Relaxed crystal structures

Ga2TaTe5 (Amm2), relaxed in r2SCAN+rVV10:
{"group": "Amm2", "cell": {"a": 17.116, "b": 3.826, "c": 6.705}, "sites": [["Ga", "4c", 0.3844, 0, 0], ["Ta", "2a", 0, 0, 0.0087], ["Te", "2b", 0.5, 0, 0.3688], ["Te", "4c", 0.103, 0, 0.3409], ["Te", "4c", 0.298, 0, 0.6698]]}

Ga2TaTe5 (P-1), relaxed in r2SCAN+rVV10:
{"group": "P-1", "cell": {"a": 7.257, "b": 7.266, "c": 21.726, "alpha": 82.23, "beta": 93.39, "gamma": 119.95}, "sites": [["Ta", "2i", 1.0003, 0.2048, -0.0001], ["Ta", "2i", 0.497, 0.2471, 0.0007], ["Te", "2i", 0.178, 0.0512, 0.0939], ["Te", "2i", 0.6677, 0.0489, 0.0849], ["Te", "2i", 0.1537, 0.5462, 0.0763], ["Te", "2i", 0.6668, 0.5487, 0.0848], ["Ga", "2i", 0.2436, 0.0906, 0.4518], ["Te", "2i", 0.1005, -0.1268, 0.5698], ["Te", "2i", 0.4088, 0.5519, 0.5702], ["Te", "2i", 0.7703, 0.2545, 0.5736], ["Ga", "2i", 0.1419, -0.0967, 0.6884], ["Ga", "2i", 0.4626, 0.558, 0.6867], ["Ga", "2i", 0.7966, 0.2169, 0.6906], ["Te", "2i", 0.4596, -0.1381, 0.7459], ["Te", "2i", 0.7994, 0.5407, 0.7405], ["Te", "2i", 0.1349, 0.2029, 0.7457]]}

Ga2TaTe5 (P-1), relaxed in r2SCAN+rVV10:
{"group": "P-1", "cell": {"a": 7.274, "b": 12.703, "c": 22.006, "alpha": 94.3, "beta": 93.7, "gamma": 90.02}, "sites": [["Ta", "1a", 0, 0, 0], ["Ta", "1d", 0.5, 0, 0], ["Ta", "1c", 0, 0.5, 0], ["Ta", "1e", 0.5, 0.5, 0], ["Ta", "2i", 0.2495, 0.2248, -0.0017], ["Ta", "2i", 0.7487, 0.2274, -0.0019], ["Te", "2i", 0.0153, 0.1756, 0.0855], ["Te", "2i", 0.5171, 0.1755, 0.0856], ["Te", "2i", 0.2655, 0.4187, 0.0791], ["Te", "2i", 0.7655, 0.4204, 0.0796], ["Te", "2i", 0.0155, 0.6813, 0.0806], ["Te", "2i", 0.5165, 0.6812, 0.0807], ["Te", "2i", 0.2672, 0.935, 0.0881], ["Te", "2i", 0.7675, 0.937, 0.088], ["Ga", "2i", 0.1365, -0.0159, 0.2898], ["Ga", "2i", 0.6286, 0.1395, 0.297], ["Ga", "2i", 0.1266, 0.304, 0.295], ["Ga", "2i", 0.6359, 0.4563, 0.2877], ["Ga", "2i", 0.8012, 0.9661, 0.387], ["Ga", "2i", 0.3139, 0.8112, 0.378], ["Ga", "2i", 0.8131, 0.6525, 0.3768], ["Ga", "2i", 0.2997, 0.5006, 0.3841], ["Te", "2i", 0.1619, -0.0046, 0.4131], ["Te", "2i", 0.6485, 0.1462, 0.4139], ["Te", "2i", 0.1453, 0.3285, 0.4117], ["Te", "2i", 0.6593, 0.4772, 0.411], ["Te", "2i", 0.1466, 0.6676, 0.4365], ["Te", "2i", 0.6478, 0.81, 0.4374], ["Te", "2i", 0.7764, -0.0467, 0.2642], ["Te", "2i", 0.2956, 0.8069, 0.2607], ["Te", "2i", 0.7951, 0.6267, 0.2595], ["Te", "2i", 0.276, 0.4804, 0.2608], ["Te", "2i", 0.7894, 0.2855, 0.238], ["Te", "2i", 0.2916, 0.1407, 0.2395]]}

Ga2TaTe5 (P21/m), relaxed in r2SCAN+rVV10:
{"group": "P2_1/m", "cell": {"a": 19.22, "b": 3.9, "c": 7.408, "beta": 118.46}, "sites": [["Ta", "2e", 0.0729, 0.25, 0.0321], ["Te", "2e", 0.9995, 0.25, 0.2712], ["Te", "2e", 0.177, 0.75, 0.3238], ["Te", "2e", 0.1861, 0.25, 0.8624], ["Ga", "2e", 0.2571, 0.75, 0.1218], ["Te", "2e", 0.4086, 0.75, 0.3644], ["Ga", "2e", 0.4483, 0.75, 0.0812], ["Te", "2e", 0.6038, 0.75, 0.1926]]}

Ga2TaTe5 (P21/m), relaxed in r2SCAN+rVV10:
{"group": "P2_1/m", "cell": {"a": 7.787, "b": 19.235, "c": 7.289, "beta": 106.84}, "sites": [["Ta", "4f", 0.2002, -0.0003, 0], ["Te", "4f", 0.0831, 0.0415, 0.3065], ["Te", "4f", 0.5689, 0.0301, 0.2537], ["Te", "4f", 0.2014, 0.1367, 0.8352], ["Te", "4f", 0.7066, 0.1362, 0.8299], ["Ga", "4f", 0.0187, 0.1532, 0.0784], ["Ga", "4f", 0.5235, 0.1484, 0.0826], ["Te", "2e", 0.0879, 0.25, 0.3316], ["Te", "2e", 0.5873, 0.25, 0.3201]]}

Ga2HfTe5 (Cmcm), no spin, relaxed in r2SCAN+rVV10:
{"group": "Cmcm", "cell": {"a": 4.051, "b": 13.889, "c": 19.392}, "sites": [["Ga", "8f", 0, 0.4639, 0.1537], ["Hf", "4a", 0, 0, 0], ["Te", "4c", 0, 0.3398, 0.25], ["Te", "8f", 0, 0.0858, 0.1393], ["Te", "8f", 0, 0.3605, 0.038]]}

Ga2HfTe5 (P21/m), no spin, relaxed in r2SCAN+rVV10:
{"group": "P2_1/m", "cell": {"a": 19.415, "b": 4.053, "c": 7.368, "beta": 118.89}, "sites": [["Hf", "2e", 0.0961, 0.25, 0.0543], ["Te", "2e", 0.9975, 0.25, 0.2446], ["Te", "2e", 0.1925, 0.75, 0.3517], ["Te", "2e", 0.1953, 0.25, 0.8515], ["Ga", "2e", 0.26, 0.75, 0.1123], ["Te", "2e", 0.4082, 0.75, 0.3612], ["Ga", "2e", 0.4466, 0.75, 0.075], ["Te", "2e", 0.6013, 0.75, 0.1942]]}

Ga2TaTe5 (P-1), relaxed in r2SCAN+rVV10:
{"group": "P-1", "cell": {"a": 7.291, "b": 7.331, "c": 43.085, "alpha": 87.12, "beta": 96.06, "gamma": 119.83}, "sites": [["Ta", "2i", 0.0495, 0.4976, 0.0806], ["Ta", "2i", 0.0492, -0.0002, 0.0806], ["Ta", "2i", 0.5492, 0.4989, 0.081], ["Ta", "2i", 0.5515, -0.0004, 0.0806], ["Te", "2i", 0.2419, 0.3315, 0.1234], ["Te", "2i", 0.7433, 0.3323, 0.1233], ["Te", "2i", 0.2437, 0.833, 0.1229], ["Te", "2i", 0.7439, 0.8331, 0.1234], ["Te", "2i", 0.857, 0.166, 0.0383], ["Te", "2i", 0.3574, 0.1663, 0.0386], ["Te", "2i", 0.8565, 0.6655, 0.0387], ["Te", "2i", 0.3572, 0.6658, 0.0386], ["Ga", "2i", 0.3212, 0.1865, 0.2276], ["Ga", "2i", 0.629, 0.8023, 0.2276], ["Ga", "2i", 0.2685, 0.8023, 0.2761], ["Ga", "2i", 0.9624, 0.192, 0.2754], ["Te", "2i", 0.954, 0.4964, 0.3003], ["Te", "2i", 0.323, 0.1781, 0.2903], ["Te", "2i", 0.6444, 0.8177, 0.2905], ["Te", "2i", 0.6313, 0.4943, 0.2026], ["Te", "2i", 0.265, 0.81, 0.2136], ["Te", "2i", 0.9487, 0.1757, 0.2125], ["Ga", "2i", 0.1281, 0.1925, 0.3934], ["Ga", "2i", 0.4343, 0.8045, 0.3934], ["Ga", "2i", 0.0701, 0.8054, 0.4411], ["Ga", "2i", 0.7638, 0.1931, 0.4411], ["Te", "2i", 0.7566, 0.4997, 0.4655], ["Te", "2i", 0.1242, 0.1794, 0.4561], ["Te", "2i", 0.4443, 0.8196, 0.4562], ["Te", "2i", 0.4416, 0.4982, 0.369], ["Te", "2i", 0.0741, 0.8186, 0.3783], ["Te", "2i", 0.7536, 0.1779, 0.3784]]}

Ga2TaTe5 (P-1), relaxed in r2SCAN+rVV10:
{"group": "P-1", "cell": {"a": 19.147, "b": 7.874, "c": 7.372, "alpha": 90, "beta": 118.61, "gamma": 89.95}, "sites": [["Ta", "2i", 0.0707, 0.0967, 0.0366], ["Ta", "2i", 0.0844, 0.6705, 0.0548], ["Te", "2i", 1.0013, 0.1306, 0.2879], ["Te", "2i", 0.9934, 0.62, 0.2346], ["Te", "2i", 0.1737, 0.3805, 0.3164], ["Te", "2i", 0.1878, 0.8879, 0.3512], ["Te", "2i", 0.1852, 0.1267, 0.8598], ["Te", "2i", 0.1902, 0.629, 0.8597], ["Ga", "2i", 0.255, 0.3759, 0.1199], ["Ga", "2i", 0.2581, 0.8795, 0.1134], ["Te", "2i", 0.4074, 0.3751, 0.365], ["Te", "2i", 0.4094, 0.8741, 0.3673], ["Ga", "2i", 0.448, 0.3756, 0.0822], ["Ga", "2i", 0.4485, 0.8743, 0.0804], ["Te", "2i", 0.6041, 0.3754, 0.193], ["Te", "2i", 0.6043, 0.8743, 0.1916]]}

Ga2TaTe5 (P21/m), relaxed in r2SCAN+rVV10:
{"group": "P2_1/m", "cell": {"a": 37.712, "b": 3.953, "c": 7.425, "beta": 118.22}, "sites": [["Ta", "2e", 0.1212, 0.25, 0.1192], ["Ta", "2e", 0.0395, 0.75, 0.0373], ["Te", "2e", 0.0846, 0.25, 0.3473], ["Te", "2e", 0.0877, 0.75, 0.8295], ["Te", "2e", 0.1748, 0.75, 0.4046], ["Te", "2e", 0.001, 0.25, 0.7383], ["Te", "2e", 0.1813, 0.25, 0.9498], ["Ga", "2e", 0.2156, 0.75, 0.2023], ["Te", "2e", 0.2924, 0.75, 0.4434], ["Ga", "2e", 0.311, 0.75, 0.1561], ["Te", "2e", 0.3906, 0.75, 0.2678], ["Te", "2e", 0.2859, 0.25, 0.8849], ["Ga", "2e", 0.3648, 0.25, 0.9974], ["Te", "2e", 0.3866, 0.25, 0.719], ["Ga", "2e", 0.4613, 0.25, 0.9725], ["Te", "2e", 0.4962, 0.75, 0.2362]]}

Ga2TaTe5 (P21/c), relaxed in r2SCAN+rVV10:
{"group": "P2_1/c", "cell": {"a": 21.667, "b": 12.721, "c": 7.222, "beta": 95.5}, "sites": [["Ga", "4e", 0.1164, 0.0155, 0.033], ["Ga", "4e", 0.1165, 0.1685, 0.5176], ["Ga", "4e", 0.2112, 0.668, 0.7155], ["Ga", "4e", 0.2123, 0.5152, 0.2007], ["Ta", "4e", 0.4665, 0.1367, 0.6149], ["Ta", "4e", 0.4664, 0.1376, 0.1157], ["Te", "4e", 0.0586, 0.175, 0.1726], ["Te", "4e", 0.0871, 0.5135, 0.1692], ["Te", "4e", 0.0924, 0.6604, 0.6921], ["Te", "4e", 0.2352, 0.1604, 0.54], ["Te", "4e", 0.2415, 0.0143, 0.064], ["Te", "4e", 0.2694, 0.6753, 0.0602], ["Te", "4e", 0.385, 0.2494, 0.8417], ["Te", "4e", 0.4209, 0.5166, 0.8521], ["Te", "4e", 0.4212, 0.5166, 0.3528], ["Te", "4e", 0.454, 0.7494, 0.6118]]}
